Relaxed structures: F-43m CdS(110) on I-42d SiO2(100)

3 cells of CdS(110) on 2 of SiO2(100), with [1-1-2] along [001]; the film is strained by +1.7% and −3.8% in the plane and +1.0% along its normal. The learned potential PET-MAD placed the film on the substrate, for up to three pairs of terminations. DFT then relaxed up to 6 Å on each side of the interface, with the rest of the substrate held and the rest of the film rigid, and the same atoms of each slab alone.

The interface (33 Cd, 64 O, 33 S and 32 Si atoms), relaxed in r2SCAN+rVV10:
162
Lattice="0 7.2981 0 -9.7713 0 0 0 0 56" pbc="T T F"
O -5.684 0.757 7.417
O -0.798 0.757 7.417
O -8.704 2.741 8.091
O -3.818 2.741 8.091
Si -5.054 1.635 8.476
Si -0.168 1.635 8.476
Si -7.601 3.279 9.055
Si -2.716 3.279 9.055
O -6.146 2.753 9.204
O -1.26 2.753 9.204
O -9.229 1.015 9.853
O -4.343 1.015 9.853
O -7.909 4.591 9.875
O -3.023 4.591 9.875
O -6.028 6.358 10.532
O -1.142 6.358 10.532
Si -9.73 0.046 11.039
Si -4.845 0.046 11.039
Si -7.282 5.525 11.084
Si -2.396 5.525 11.084
O -8.48 6.47 11.575
O -3.594 6.47 11.575
O -5.414 0.913 12.28
O -0.528 0.913 12.28
O -6.803 4.554 12.273
O -1.917 4.554 12.273
O -8.55 2.737 12.978
O -3.664 2.737 12.978
Si -4.886 1.825 13.506
Si 0 1.825 13.506
Si -7.329 3.649 13.506
Si -2.443 3.649 13.506
O -6.107 2.737 14.033
O -1.221 2.737 14.033
O -9.244 0.912 14.727
O -4.359 0.912 14.727
O -7.856 4.561 14.727
O -2.97 4.561 14.727
O -6.107 6.386 15.421
O -1.221 6.386 15.421
Si -4.886 0 15.948
Si 0 0 15.948
Si -7.329 5.474 15.948
Si -2.443 5.474 15.948
O -8.55 6.386 16.476
O -3.664 6.386 16.476
O -5.413 0.912 17.17
O -0.527 0.912 17.17
O -6.801 4.561 17.17
O -1.916 4.561 17.17
O -8.55 2.737 17.864
O -3.664 2.737 17.864
Si -4.886 1.825 18.391
Si 0 1.825 18.391
Si -7.329 3.649 18.391
Si -2.443 3.649 18.391
O -6.107 2.737 18.918
O -1.221 2.737 18.918
O -9.244 0.912 19.613
O -4.359 0.912 19.613
O -7.856 4.561 19.613
O -2.97 4.561 19.613
O -6.107 6.386 20.307
O -1.221 6.386 20.307
Si -4.886 0 20.834
Si 0 0 20.834
Si -7.329 5.474 20.834
Si -2.443 5.474 20.834
O -8.551 6.385 21.358
O -3.662 6.383 21.361
O -1.984 4.46 22.004
O -5.318 0.935 22.084
O -0.538 0.859 22.088
O -6.776 4.614 22.07
O -8.506 2.696 22.432
Si -9.668 1.855 23.18
O -3.607 2.658 23.177
Si -7.383 3.604 23.163
Si -4.946 1.784 23.411
Si -2.344 3.654 23.357
O -6.166 2.761 23.762
O -1.064 2.774 23.786
O -8.954 1.11 24.438
O -8.11 4.311 24.413
O -2.581 4.739 24.51
O -4.855 0.823 24.701
O -1.271 7.038 25
O -6.109 5.808 25.09
Si -9.596 0.177 25.597
Si -2.196 5.837 25.62
Si -7.493 5.134 25.672
Si -5.14 6.929 25.739
O -8.585 6.298 25.956
O -3.654 6.4 26.098
O -7.272 4.255 26.989
O -1.469 5.388 26.952
S -9.649 1.274 27.459
S -3.674 3.144 27.525
Cd -7.187 2.189 27.635
S -5.924 0.021 27.674
Cd -1.166 3.415 27.76
Cd -3.588 5.446 28.304
Cd -7.106 5.189 29.146
S -9.603 4.708 29.567
Cd -0.559 7.086 29.57
Cd -4.103 2.181 29.78
S -3.047 7.191 29.893
S -6.516 2.796 29.98
S -9.706 1.15 31.645
S -6.481 6.087 31.575
S -3.085 3.572 31.704
Cd -0.542 3.613 31.721
Cd -7.198 1.177 31.775
Cd -3.987 5.915 31.885
S -3.154 0.012 33.798
Cd -0.628 0.006 33.799
S -6.411 2.445 33.798
Cd -3.885 2.439 33.799
S -9.668 4.877 33.798
Cd -7.142 4.872 33.799
S -9.668 1.228 35.893
Cd -7.142 1.223 35.893
S -3.154 3.661 35.893
Cd -0.628 3.655 35.893
S -6.411 6.093 35.893
Cd -3.885 6.088 35.893
S -3.154 0.012 37.987
Cd -0.628 0.006 37.987
S -6.411 2.445 37.987
Cd -3.885 2.439 37.987
S -9.668 4.877 37.987
Cd -7.142 4.872 37.987
S -9.668 1.228 40.081
Cd -7.142 1.223 40.082
S -3.154 3.661 40.081
Cd -0.628 3.655 40.082
S -6.411 6.093 40.081
Cd -3.885 6.088 40.082
S -3.154 0.012 42.175
Cd -0.628 0.006 42.176
S -6.411 2.445 42.175
Cd -3.885 2.439 42.176
S -9.668 4.877 42.175
Cd -7.142 4.872 42.176
Cd -7.157 1.174 44.208
Cd -0.643 3.607 44.208
Cd -3.9 6.039 44.208
S -9.684 1.185 44.301
S -3.169 3.617 44.301
S -6.426 6.05 44.301
S -6.418 2.43 46.287
S -9.675 4.863 46.287
S -3.161 7.296 46.287
Cd -3.903 2.422 46.468
Cd -7.16 4.855 46.468
Cd -0.646 7.287 46.468
Cd -7.343 0.826 47.928
Cd -0.829 3.259 47.928
Cd -4.086 5.691 47.928
S -9.695 1.091 48.596
S -3.181 3.523 48.596
S -6.438 5.956 48.596

The strained slab of F-43m CdS(110) alone (33 Cd and 33 S atoms), relaxed in r2SCAN+rVV10:
66
Lattice="0 7.2981 0 -9.7713 0 0 0 0 34.56" pbc="T T F"
S -9.688 1.086 6.671
S -3.174 3.519 6.671
S -6.431 5.952 6.671
Cd -7.338 0.821 7.338
Cd -0.823 3.254 7.338
Cd -4.08 5.686 7.338
Cd -3.901 2.424 8.802
Cd -7.158 4.857 8.802
Cd -0.644 7.289 8.802
S -6.416 2.43 8.979
S -9.674 4.863 8.979
S -3.159 7.296 8.979
S -9.675 1.182 10.969
S -3.16 3.615 10.969
S -6.418 6.048 10.969
Cd -7.147 1.169 11.056
Cd -0.633 3.601 11.056
Cd -3.89 6.034 11.056
S -3.146 0.007 13.091
Cd -0.62 0.002 13.092
S -6.403 2.44 13.091
Cd -3.877 2.434 13.092
S -9.66 4.872 13.091
Cd -7.134 4.867 13.092
S -9.66 1.223 15.185
Cd -7.134 1.218 15.186
S -3.146 3.656 15.185
Cd -0.62 3.65 15.186
S -6.403 6.089 15.185
Cd -3.877 6.083 15.186
S -3.146 0.007 17.279
Cd -0.62 0.002 17.28
S -6.403 2.44 17.279
Cd -3.877 2.434 17.28
S -9.66 4.872 17.279
Cd -7.134 4.867 17.28
S -9.66 1.223 19.373
Cd -7.134 1.218 19.374
S -3.146 3.656 19.373
Cd -0.62 3.65 19.374
S -6.403 6.089 19.373
Cd -3.877 6.083 19.374
S -3.146 0.007 21.467
Cd -0.62 0.002 21.468
S -6.403 2.44 21.467
Cd -3.877 2.434 21.468
S -9.66 4.872 21.467
Cd -7.134 4.867 21.468
Cd -7.149 1.169 23.501
Cd -0.635 3.602 23.501
Cd -3.892 6.034 23.501
S -9.676 1.18 23.593
S -3.161 3.613 23.593
S -6.418 6.045 23.593
S -6.41 2.425 25.579
S -9.667 4.858 25.579
S -3.153 7.291 25.579
Cd -3.895 2.417 25.76
Cd -7.152 4.85 25.76
Cd -0.638 7.283 25.76
Cd -7.335 0.821 27.221
Cd -0.821 3.254 27.221
Cd -4.078 5.686 27.221
S -9.687 1.086 27.889
S -3.173 3.518 27.889
S -6.43 5.951 27.889
